VPd4Au3 (Fmmm)

The starting structure is a guess, made by putting other elements into another crystal's structure, and relaxing or resizing it with learned potentials.

How was it computed?
The geometry is from r2SCAN (VASP, 500 eV cutoff) under symmetry constraints. Values from PBEsol (VASP) and the machine-learned potential PET-OMat-S follow a separate relaxation.

Computing times, on virtual CPUs of a shared Intel Xeon server
Method | k-points | One run
r2SCAN (VASP) | 6×6×6 | not given
r2SCAN (GPAW) | 6×6×6 | 33 min on 8 CPUs
PBEsol (VASP) | 6×6×6 | not given
PET-OMat-S | n/a | under 1 s on 1 CPU
PBEsol+DMFT (w2dynamics) | 10×10×10 | not given
One run is the wall time to compute the 16-atom cell from scratch, at fixed geometry with those k-points, plus any analysis of its bands, orbitals and charges, which differs between methods. DMFT's k-points and times are for primitive cells, which can have fewer atoms, and one run covers its bands and all the iterations of its loop.

To within 0.02 Å, the relaxed crystal has the higher symmetry I4/mmm. In a test of crystals so near a higher symmetry, about one in twenty had stopped over 1 meV per atom short of its minimum. r2SCAN tends to overstate a metal's moments. The density of states is a broadened average over interpolated bands, and can be 20% or more from the value at the Fermi level itself. Bulk VPd4Au3 was computed with one antiparallel order, which can lower its symmetry. At its relaxed geometry under PBEsol, the parallel order ends about 30 meV per magnetic atom higher, and no other order was tried. That test may not hold for r2SCAN, which finds much larger moments.

Where are the atoms?
data_VPd4Au3
_symmetry_space_group_name_H-M 'Fmmm'
_symmetry_Int_Tables_number 69
_cell_length_a 5.687
_cell_length_b 5.692
_cell_length_c 15.613
_cell_angle_alpha 90
_cell_angle_beta 90
_cell_angle_gamma 90
loop_
_atom_site_label
_atom_site_fract_x
_atom_site_fract_y
_atom_site_fract_z
V1 0 0 0
Pd1 0.25 0.25 0.1193
Au1 0 0 0.5
Au2 0 0 0.2517

What does the calculation predict?
Method | Formation energy (eV/atom) | Volume per atom (Å³) | Bulk modulus (GPa) | Density of states within 0.4 eV of E_F (states/eV per atom)
r2SCAN | −0.192 | 15.79 | n/a | 0.65
PBEsol | −0.162 | 15.24 | n/a | 0.78
PET-OMat-S | −0.176 | 16.01 | 154 | n/a

It has no band gap in r2SCAN, and the states at the Fermi level are mainly Pd d and V d. Dynamical mean-field theory (PBEsol+DMFT in w2dynamics; U = 5.1 eV and J = 0.7 eV on Pd d; U = 4.9 eV and J = 0.64 eV on V d) describes the paramagnet at 600 K. Such results depend on U and J. The paramagnet is a metal whose carriers scatter strongly off the large moments of V, so no mass enhancement is given. It has unscreened d moments of up to 2.2 μB.

What is known of its stability?
At 0 K, PET-OMat-S finds no imaginary vibration in a supercell of 64 atoms.